Relaxed surfaces of ZrCaCu2O4 (P2/c)

Miller indices refer to the conventional cell with roughly a = 6.0 Å, b = 6.9 Å, c = 5.8 Å, beta = 108.5°. A slab's termination, or an adsorbate's site, needn't be the most stable one. Unless it was free, the lattice is the bulk crystal's, which may come from another functional.

A (001) slab (4 Ca, 8 Cu, 16 O and 4 Zr atoms), relaxed in r2SCAN:
32
Lattice="6.053 0 0 0 6.8966 0 0 0 24.6117" pbc="T T F"
O 5.899 0.674 7.661
O 6.002 4.434 7.81
Ca 4.77 2.572 8.14
Cu 1.682 4.563 8.23
Cu 1.54 0.583 8.324
Zr 4.925 5.99 8.417
O 3.446 4.518 8.553
O 3.31 0.653 8.797
O 4.866 2.368 10.438
O 4.968 6.141 10.434
Zr 3.496 0.89 10.874
Ca 3.563 4.266 10.888
Cu 0.548 2.317 10.963
Cu 0.626 6.212 11.06
O 2.291 2.416 11.447
O 2.344 6.141 11.644
O 4.051 0.756 12.968
O 4.103 4.48 13.165
Cu 5.769 0.684 13.551
Cu 5.847 4.58 13.649
Ca 2.832 2.63 13.724
Zr 2.899 6.006 13.738
O 1.427 0.756 14.178
O 1.529 4.528 14.173
O 3.085 6.244 15.814
O 2.949 2.379 16.059
Zr 1.47 0.907 16.195
Cu 4.855 6.314 16.288
Cu 4.713 2.333 16.382
Ca 1.625 4.325 16.471
O 0.393 2.462 16.801
O 0.496 6.222 16.95

A (010) slab (4 Ca, 8 Cu, 16 O and 4 Zr atoms), relaxed in r2SCAN:
32
Lattice="5.8351 0 0 -1.9748 5.7218 0 0 0 27.121" pbc="T T F"
Ca 1.459 0 7.634
O 3.409 1.072 7.778
O 3.369 4.649 7.778
Cu 3.389 2.861 7.907
Zr 4.376 0 9.173
O 0.421 1.04 9.36
O 0.522 4.682 9.36
Cu 0.471 2.861 9.45
O 3.316 1.03 10.846
Cu 3.389 2.861 10.778
O 3.462 4.692 10.846
Zr 1.459 0 11.017
O 0.597 1.064 12.518
Cu 0.471 2.861 12.455
O 0.346 4.658 12.518
Ca 4.376 0 12.696
Ca 1.459 0 14.425
O 3.514 1.064 14.603
O 3.263 4.658 14.603
Cu 3.389 2.861 14.666
Zr 4.376 0 16.104
O 0.398 1.03 16.275
Cu 0.471 2.861 16.343
O 0.545 4.692 16.275
Cu 3.389 2.861 17.671
O 3.339 1.04 17.761
O 3.439 4.682 17.761
Zr 1.459 0 17.948
Cu 0.471 2.861 19.214
O 0.492 1.072 19.343
O 0.451 4.649 19.343
Ca 4.376 0 19.487

A (12-1) slab (8 Ca, 16 Cu, 32 O and 8 Zr atoms), relaxed in r2SCAN:
64
Lattice="6.9022 0 0 0.3753 11.8809 0 0 0 25.0372" pbc="T T F"
O 4.079 3.34 7.733
O 2.369 6.574 7.791
O 5.787 0.143 7.864
O 0.799 9.277 8.029
Cu 2.687 2.372 8.224
Ca 5.952 2.416 8.256
Ca 4.268 5.39 8.296
Cu 4.626 11.206 8.303
Cu 0.957 5.705 8.517
Zr 0.97 11.328 8.546
Zr 2.518 8.339 8.638
Cu 6.149 8.55 8.617
O 1.243 1.36 8.654
O 3.029 10.419 8.673
O 4.565 7.759 9.034
O 6.453 4.714 9.059
O 0.88 11.274 10.527
O 5.822 2.51 10.586
O 4.21 5.371 10.668
O 2.506 8.217 10.652
Ca 1.032 1.665 10.985
Zr 6.114 4.465 11.049
Cu 6.366 10.301 11.128
Ca 3.03 10.562 11.093
Cu 0.985 7.369 11.188
Zr 4.545 7.462 11.161
Cu 4.409 1.66 11.323
Cu 2.658 4.655 11.299
O 6.342 6.564 11.694
O 4.908 9.399 11.705
O 1.106 3.863 11.808
O 2.957 0.784 11.938
O 3.945 7.223 13.099
O 5.796 4.144 13.229
O 0.56 1.443 13.343
O 2.369 10.488 13.332
Cu 4.244 3.351 13.738
Cu 2.493 6.346 13.714
Cu 5.917 0.637 13.849
Zr 2.357 0.545 13.876
Ca 4.247 9.326 13.944
Cu 0.912 9.586 13.909
Zr 0.788 3.542 13.988
Ca 5.87 6.341 14.052
O 2.692 2.636 14.369
O 4.772 11.67 14.385
O 1.08 5.497 14.451
O 6.397 8.614 14.51
O 2.337 0.248 16.003
O 0.449 3.293 15.978
O 5.659 6.646 16.383
O 4.249 9.468 16.364
Cu 1.129 11.337 16.42
Zr 4.759 11.549 16.4
Cu 5.945 2.302 16.52
Zr 6.307 8.559 16.491
Ca 2.634 2.616 16.741
Cu 2.651 8.682 16.734
Ca 0.95 5.591 16.781
Cu 4.215 5.635 16.813
O 6.478 10.611 17.008
O 4.533 1.433 17.246
O 1.115 7.864 17.173
O 2.823 4.666 17.305
